Relaxed point defects in BeZn4O5 (Cmc21)

Each is one defect in a periodic cell, named by the atoms that it adds and removes. Nearby atoms may have rearranged, and its site needn't be the most stable one. Unless it was free, the lattice is the bulk crystal's, which may come from another functional.

Be in place of one O atom (Be9O39Zn32, charge +3, atomic moments summing to 0.6 μB), loosely relaxed in r2SCAN:
80
Lattice="-7.9355 -2.6854 -4.9605 7.9355 2.6854 -4.9605 7.9355 -8.0563 0" pbc="T T T"
Be 3.102 -1.12 -8.836
O 7.985 -5.992 -8.283
O 0.027 -3.305 -8.284
O 1.709 -0.955 -8.081
O 4.482 -0.955 -8.086
O 4.797 -6.354 -7.987
O 3.151 -3.627 -7.996
O 6.586 -3.635 -7.95
O -1.25 -0.95 -7.984
Zn 6.53 -7.076 -7.481
Zn 9.395 -7.104 -7.5
Zn 1.444 -4.463 -7.472
Zn 4.864 -4.472 -7.485
Be 7.94 -4.504 -7.477
Be -0.015 -1.894 -7.485
Zn 6.415 -1.73 -7.495
Zn 3.087 -7.108 -7.444
Zn -3.038 -1.621 -7.433
Zn 3.132 -2.117 -6.874
O -0.005 -7.408 -5.82
O 7.941 -4.708 -5.814
O 0.052 -2.007 -5.825
O 7.824 0.616 -5.818
O 11.081 -4.4 -5.562
O 4.732 0.957 -5.591
O 3.155 -7.074 -5.456
O 9.292 -7.066 -5.545
O 6.618 -7.038 -5.503
O -1.244 -4.405 -5.512
O 4.752 -4.365 -5.508
O 1.392 -4.348 -5.469
O 6.526 -1.672 -5.498
O 9.232 -1.687 -5.461
O 1.389 -9.69 -5.442
O -3.159 -1.643 -5.419
O -4.809 -4.285 -5.349
Zn -2.91 -3.556 -5.32
O 3.149 -1.706 -5.081
Be 0.002 -8.85 -5.01
Zn -1.416 -6.311 -4.976
Zn 1.41 -6.284 -5.027
Zn 4.886 -6.265 -5.011
Zn 11.003 -6.264 -4.988
Be 7.943 -6.172 -5.033
Zn 6.493 -3.611 -5.027
Zn 9.368 -3.61 -4.988
Zn 12.788 -3.611 -4.999
Be 0.049 -3.506 -5.011
Zn 10.993 -0.969 -5.036
Zn -1.392 -0.866 -5.006
Be 7.9 -0.838 -5.008
Zn 6.409 1.784 -5.01
Zn 3.088 -8.904 -4.873
Zn 1.379 -0.859 -4.879
Zn 3.096 -3.728 -4.751
Zn 4.897 -0.845 -4.811
O 7.956 -6.012 -3.343
O -0.06 -3.317 -3.328
O 4.788 -6.355 -3.034
O 1.337 -6.345 -3.029
O 11.118 -6.318 -3.033
O 6.594 -3.688 -3.036
O 9.284 -3.67 -3.001
O -1.392 -0.988 -3.027
O 1.293 -0.947 -2.882
O 3.124 -3.648 -2.806
O 4.831 -0.894 -2.81
Zn -3.114 -1.751 -2.573
Zn 6.573 -1.811 -2.553
Zn 6.523 -7.117 -2.528
Zn 3.072 -7.049 -2.544
Zn 9.399 -7.037 -2.498
Zn 4.887 -4.462 -2.461
Be 7.936 -4.536 -2.545
Zn 1.348 -4.445 -2.474
Be -0.076 -1.862 -2.53
Zn 3.073 -1.716 -2.542
O 6.623 -7.063 -0.532
O 4.793 -4.381 -0.497
Zn 1.21 -0.845 -0.295

Be in place of one O atom (Be9O39Zn32, charge -1, atomic moments summing to 0.6 μB), loosely relaxed in r2SCAN:
80
Lattice="-7.9355 -2.6854 -4.9605 7.9355 2.6854 -4.9605 7.9355 -8.0563 0" pbc="T T T"
O 0.024 -3.298 -8.321
O 7.921 -6.021 -8.246
O 4.924 -1.185 -8.114
O 4.742 -6.33 -7.962
O 3.114 -3.601 -7.962
O -1.365 -0.978 -8.032
O 1.311 -0.904 -7.976
O 6.589 -3.715 -7.943
Zn 6.47 -7.114 -7.496
Be 7.907 -4.548 -7.456
Zn 1.429 -4.432 -7.459
Zn 4.814 -4.422 -7.47
Be 0.016 -1.827 -7.542
Zn 6.617 -1.807 -7.466
Zn -3.114 -1.735 -7.509
Zn 3.099 -1.641 -7.539
Zn 3.059 -7.153 -7.39
Zn 9.451 -6.971 -7.354
Be 11.642 -6.705 -7.003
O 0.057 -2.077 -5.865
O -0.013 -7.431 -5.77
O 7.897 -4.716 -5.755
O 7.904 0.679 -5.828
O 4.588 1.086 -5.692
O -1.267 -4.425 -5.558
O -3.01 -1.813 -5.566
O 6.491 -6.999 -5.494
O -4.826 -4.423 -5.538
O 1.368 -4.419 -5.476
O 4.768 -4.423 -5.491
O 3.161 -1.703 -5.55
O 6.584 -1.657 -5.485
O 9.245 -1.666 -5.499
O 1.417 -9.701 -5.396
O 3.117 -7.225 -5.423
O 11.029 -4.275 -5.392
O 9.078 -7.135 -5.323
Zn -1.303 -0.845 -5.189
Zn -3.061 -3.781 -5.148
Zn 4.833 -0.829 -5.112
Zn 6.403 1.745 -5.08
Be 0.024 -8.897 -4.967
Zn -1.424 -6.309 -4.969
Zn 1.439 -6.334 -4.963
Zn -6.515 -3.571 -4.987
Zn 3.085 -3.583 -5.013
Zn 6.449 -3.585 -4.982
Zn 12.785 -3.59 -4.982
Be 0.036 -3.539 -5.044
Zn 1.46 -0.96 -4.965
Zn 10.995 -0.93 -4.967
Be 7.932 -0.791 -5.028
Zn 4.749 -6.306 -4.91
Be 7.827 -6.191 -4.939
Zn 10.756 -6.171 -4.928
Zn 9.292 -3.556 -4.938
Zn 3.2 -9.042 -4.568
O 0.045 -3.313 -3.357
Zn -2.792 -1.906 -3.371
O 7.873 -6.006 -3.252
O -1.131 -0.94 -3.149
O 4.818 -0.932 -3.126
O 1.284 -6.336 -2.977
O 11.042 -6.34 -3.024
O 6.569 -3.673 -2.994
O 3.164 -3.648 -3.039
O 1.426 -0.98 -2.968
O 4.668 -6.383 -2.93
O 9.241 -3.674 -2.949
Be 0.084 -1.834 -2.559
Zn 6.521 -1.743 -2.587
Zn 6.418 -7.166 -2.522
Zn 4.834 -4.481 -2.487
Be 7.895 -4.54 -2.484
Zn 1.469 -4.438 -2.521
Zn 3.149 -1.758 -2.546
Zn 2.918 -7.303 -2.416
Zn 9.341 -7.119 -2.429
O 6.6 -7.075 -0.52
O 4.785 -4.369 -0.516

Be in place of one O atom (Be9O39Zn32, charge -3, atomic moments summing to 0.6 μB), loosely relaxed in r2SCAN:
80
Lattice="-7.9355 -2.6854 -4.9605 7.9355 2.6854 -4.9605 7.9355 -8.0563 0" pbc="T T T"
O 7.809 -6.014 -8.303
O -0.017 -3.332 -8.254
O 4.735 -6.299 -8.032
O 1.264 -1.037 -7.963
O 6.576 -3.699 -7.943
O 3.118 -3.554 -7.911
O 4.953 -1.082 -7.922
O -1.304 -0.938 -7.894
Zn 3.039 -7.208 -7.644
Be 7.892 -4.568 -7.495
Zn 1.44 -4.438 -7.466
Zn 4.807 -4.417 -7.468
Zn 6.638 -1.801 -7.452
Zn 3.108 -1.547 -7.453
Zn 6.409 -7.107 -7.423
Zn 9.249 -7.077 -7.372
Be -0.023 -1.858 -7.442
O -0.063 -7.369 -5.795
O 7.876 -4.758 -5.799
O -0.018 -2.069 -5.764
O -3.173 -1.651 -5.77
O 8.069 0.644 -5.775
O 3.066 -7.023 -5.701
O 1.281 -9.684 -5.623
O 11.05 -4.396 -5.57
Zn 11.054 -6.466 -5.472
O 1.32 -4.395 -5.476
O 4.773 -4.392 -5.488
O 3.152 -1.736 -5.472
O 6.687 -1.733 -5.466
O 6.453 -7.044 -5.445
O -4.726 -4.372 -5.438
O -1.355 -4.345 -5.414
O 9.316 -1.713 -5.428
O 9.031 -7.159 -5.33
O 5.062 0.9 -5.164
Be -0.038 -8.866 -5.049
Zn -1.481 -6.258 -4.956
Zn 1.412 -6.316 -4.976
Zn 4.71 -6.308 -4.972
Zn 9.358 -3.674 -5.031
Zn 12.74 -3.653 -5.048
Zn 3.057 -3.607 -4.982
Zn 6.487 -3.629 -4.954
Be 0.008 -3.517 -4.97
Zn 1.429 -0.956 -4.96
Zn 4.896 -1.012 -5.013
Zn -1.521 -0.942 -4.999
Be 7.987 -0.827 -4.972
Zn 3.089 -8.868 -4.893
Be 7.81 -6.221 -4.948
Zn -6.388 -3.452 -4.943
Zn -3.095 -3.391 -4.882
Zn 11.023 -0.874 -4.918
Zn 6.719 1.82 -4.91
O 11.011 -6.344 -3.332
O 7.825 -5.964 -3.287
O 0.107 -3.332 -3.288
O 1.281 -6.359 -2.996
O 4.716 -6.297 -3.006
O 3.151 -3.652 -3.005
O 9.208 -3.654 -3.036
O 6.56 -3.635 -2.969
O -1.074 -0.957 -3.033
O 1.483 -1.01 -2.968
O 4.831 -1.03 -3.031
Be 3.291 -9.518 -2.891
Zn 4.799 0.949 -2.793
Zn 3.037 -7.411 -2.639
Zn 9.36 -7.101 -2.643
Zn 6.409 -7.16 -2.544
Zn 4.84 -4.45 -2.479
Be 7.881 -4.512 -2.515
Be 0.172 -1.844 -2.5
Zn 1.497 -4.494 -2.45
Zn 3.169 -1.765 -2.435
Zn 6.513 -1.733 -2.429
Zn -2.738 -1.722 -2.298
O 6.574 -7.053 -0.551
O 4.767 -4.393 -0.505
